Relaxed structures: Fm-3m Pt(110) on Pnnm RuSb2(110)

8 cells of Pt(110) on 3 of RuSb2(110), with [1-12] along [1-11]; the film is strained by −0.4% and −1.4% in the plane and +1.6% along its normal. The learned potential PET-MAD placed the film on the substrate, for up to three pairs of terminations. DFT then relaxed up to 6 Å on each side of the interface, with the rest of the substrate held and the rest of the film rigid, and the same atoms of each slab alone.

The interface (Pt72Ru30Sb60), relaxed in r2SCAN+rVV10:
162
Lattice="3.2012 8.9645 0 -9.6037 0 0 0 0 48" pbc="T T F"
Sb -6.402 3.891 7.169
Sb -3.2 3.891 7.169
Sb 0.001 3.891 7.169
Sb -4.799 8.887 8.113
Sb -1.598 8.887 8.113
Sb 1.603 8.887 8.113
Ru -8.003 2.451 8.798
Ru -4.802 2.451 8.798
Ru -1.601 2.451 8.798
Ru -6.402 6.933 8.885
Ru -3.201 6.933 8.885
Ru 0 6.933 8.885
Sb -4.798 4.994 9.695
Sb -1.597 4.994 9.695
Sb 1.604 4.994 9.695
Sb -6.401 1.89 10.859
Sb -3.199 1.89 10.859
Sb 0.002 1.89 10.859
Sb -6.402 8.002 11.257
Sb -3.201 8.002 11.257
Sb 0 8.002 11.257
Sb -4.802 4.89 12.525
Sb -1.601 4.89 12.525
Sb 1.601 4.89 12.525
Ru -6.403 2.922 13.311
Ru -3.201 2.922 13.311
Ru 0 2.922 13.311
Ru -4.802 7.405 13.311
Ru -1.601 7.405 13.311
Ru 1.601 7.405 13.311
Sb -8.003 0.955 14.096
Sb -4.802 0.955 14.096
Sb -1.601 0.955 14.096
Sb -6.402 6.853 15.356
Sb -3.201 6.853 15.356
Sb 0 6.853 15.356
Sb -6.403 3.994 15.717
Sb -3.201 3.994 15.717
Sb 0 3.994 15.717
Sb -8.003 0.928 16.977
Sb -4.802 0.928 16.977
Sb -1.601 0.928 16.977
Ru -8.003 3.442 17.762
Ru -4.802 3.442 17.762
Ru -1.601 3.442 17.762
Ru -6.403 7.925 17.762
Ru -3.201 7.925 17.762
Ru 0 7.925 17.762
Sb -4.802 5.957 18.548
Sb -1.601 5.957 18.548
Sb 1.601 5.957 18.548
Sb -6.403 2.891 19.808
Sb -3.201 2.891 19.808
Sb 0 2.891 19.808
Sb -6.403 0.032 20.169
Sb -3.201 0.032 20.169
Sb 0 0.032 20.169
Sb -4.802 5.93 21.429
Sb -1.601 5.93 21.429
Sb 1.601 5.93 21.429
Ru -6.403 3.962 22.215
Ru -3.201 3.962 22.215
Ru 0 3.962 22.215
Ru -4.802 8.445 22.215
Ru -1.601 8.445 22.215
Ru 1.601 8.445 22.215
Sb -8.003 1.994 23
Sb -4.802 1.994 23
Sb -1.601 1.994 23
Sb -6.402 7.81 24.214
Sb -3.225 7.902 24.308
Sb -0.001 7.927 24.271
Sb -0.024 5.061 24.577
Sb -6.418 4.957 24.689
Sb -3.263 5.014 24.705
Sb -8.076 1.923 25.792
Sb -1.591 1.974 25.789
Sb -4.831 1.897 25.915
Ru -3.162 0.025 26.645
Ru -1.566 4.533 26.594
Ru 1.493 4.477 26.597
Ru -6.405 8.904 26.556
Ru -6.489 0.013 26.722
Ru -4.862 4.393 26.777
Sb 1.577 6.938 27.417
Sb -1.55 7.034 27.379
Sb -4.901 6.906 27.562
Sb -6.861 3.263 28.434
Sb -2.795 3.486 28.494
Sb -0.659 1.073 28.752
Pt -7.668 0.982 29.237
Pt 0.206 3.491 29.331
Pt -3.235 1.067 29.419
Pt -3.183 7.691 29.366
Pt -6.322 5.77 29.528
Pt -1.464 5.587 29.559
Pt 1.573 7.832 29.839
Pt -4.835 3.469 29.919
Pt -5.608 1.095 30.951
Pt -0.851 7.856 30.964
Pt -5.492 7.964 30.994
Pt -7.253 3.383 31.148
Pt -2.334 3.41 31.144
Pt 0.819 5.614 31.07
Pt -3.941 5.718 31.091
Pt -0.766 1.176 31.279
Pt -3.171 7.918 32.435
Pt -3.269 1.127 32.454
Pt -7.974 1.165 32.506
Pt 0.017 3.423 32.532
Pt -6.377 5.688 32.471
Pt -1.577 5.664 32.488
Pt -4.81 3.406 32.576
Pt 1.591 7.884 32.562
Pt -5.615 1.153 33.892
Pt -7.201 3.419 33.936
Pt -2.415 3.402 33.918
Pt -3.987 5.672 33.903
Pt 0.802 5.655 33.909
Pt -5.583 7.901 33.887
Pt -0.822 7.888 33.895
Pt -0.823 1.17 33.966
Pt -8.01 1.171 35.332
Pt -3.208 1.171 35.332
Pt -4.809 3.413 35.332
Pt -0.007 3.413 35.332
Pt -6.409 5.654 35.332
Pt -1.607 5.654 35.332
Pt -3.208 7.895 35.332
Pt 1.594 7.895 35.332
Pt -5.609 1.172 36.718
Pt -0.807 1.172 36.718
Pt -7.21 3.413 36.718
Pt -2.408 3.413 36.718
Pt -4.008 5.654 36.718
Pt 0.793 5.654 36.718
Pt -5.609 7.895 36.718
Pt -0.807 7.895 36.718
Pt -8.009 1.173 38.129
Pt -3.207 1.173 38.129
Pt -4.808 3.414 38.129
Pt -0.006 3.414 38.129
Pt -6.409 5.655 38.129
Pt -1.607 5.655 38.129
Pt -3.207 7.896 38.129
Pt 1.595 7.896 38.129
Pt -5.604 1.175 39.628
Pt -0.803 1.175 39.628
Pt -7.205 3.416 39.628
Pt -2.403 3.416 39.628
Pt -4.004 5.657 39.628
Pt 0.798 5.657 39.628
Pt -5.604 7.898 39.628
Pt -0.803 7.898 39.628
Pt -8.005 1.176 40.844
Pt -3.203 1.176 40.844
Pt -4.803 3.417 40.844
Pt -0.002 3.417 40.844
Pt -6.404 5.658 40.844
Pt -1.602 5.658 40.844
Pt -3.203 7.899 40.844
Pt 1.599 7.899 40.844

The strained slab of Fm-3m Pt(110) alone (Pt72), relaxed in r2SCAN+rVV10:
72
Lattice="3.2012 8.9645 0 -9.6037 0 0 0 0 25.6" pbc="T T F"
Pt -8.037 1.179 7.334
Pt -3.234 1.18 7.334
Pt -4.835 3.421 7.334
Pt -0.034 3.42 7.334
Pt -6.435 5.662 7.334
Pt -1.634 5.661 7.334
Pt -3.235 7.902 7.334
Pt 1.568 7.903 7.334
Pt -5.636 1.179 8.518
Pt -0.834 1.179 8.52
Pt -7.236 3.42 8.518
Pt -2.435 3.42 8.52
Pt -4.035 5.662 8.52
Pt 0.767 5.662 8.518
Pt -5.636 7.903 8.52
Pt -0.834 7.903 8.518
Pt -8.037 1.179 10.047
Pt -3.236 1.179 10.046
Pt -4.837 3.42 10.046
Pt -0.034 3.421 10.047
Pt -6.437 5.661 10.046
Pt -1.635 5.662 10.047
Pt -3.235 7.903 10.047
Pt 1.566 7.902 10.046
Pt -5.637 1.179 11.388
Pt -0.835 1.179 11.388
Pt -7.238 3.42 11.388
Pt -2.436 3.42 11.388
Pt -4.036 5.661 11.388
Pt 0.765 5.662 11.388
Pt -5.637 7.902 11.388
Pt -0.835 7.902 11.388
Pt -8.038 1.179 12.807
Pt -3.236 1.179 12.807
Pt -4.837 3.42 12.807
Pt -0.035 3.42 12.807
Pt -6.438 5.661 12.807
Pt -1.636 5.661 12.807
Pt -3.236 7.902 12.807
Pt 1.565 7.902 12.807
Pt -5.638 1.179 14.193
Pt -0.836 1.179 14.193
Pt -7.238 3.42 14.193
Pt -2.436 3.42 14.193
Pt -4.037 5.662 14.193
Pt 0.765 5.662 14.193
Pt -5.638 7.903 14.193
Pt -0.836 7.903 14.193
Pt -8.038 1.181 15.604
Pt -3.236 1.181 15.604
Pt -4.836 3.422 15.604
Pt -0.035 3.422 15.604
Pt -6.437 5.663 15.604
Pt -1.635 5.663 15.604
Pt -3.236 7.904 15.604
Pt 1.566 7.904 15.604
Pt -5.633 1.182 17.103
Pt -0.831 1.182 17.103
Pt -7.234 3.423 17.103
Pt -2.432 3.423 17.103
Pt -4.032 5.665 17.103
Pt 0.77 5.665 17.103
Pt -5.633 7.906 17.103
Pt -0.831 7.906 17.103
Pt -8.033 1.183 18.319
Pt -3.231 1.183 18.319
Pt -4.832 3.424 18.319
Pt -0.03 3.424 18.319
Pt -6.432 5.665 18.319
Pt -1.631 5.665 18.319
Pt -3.231 7.907 18.319
Pt 1.571 7.907 18.319
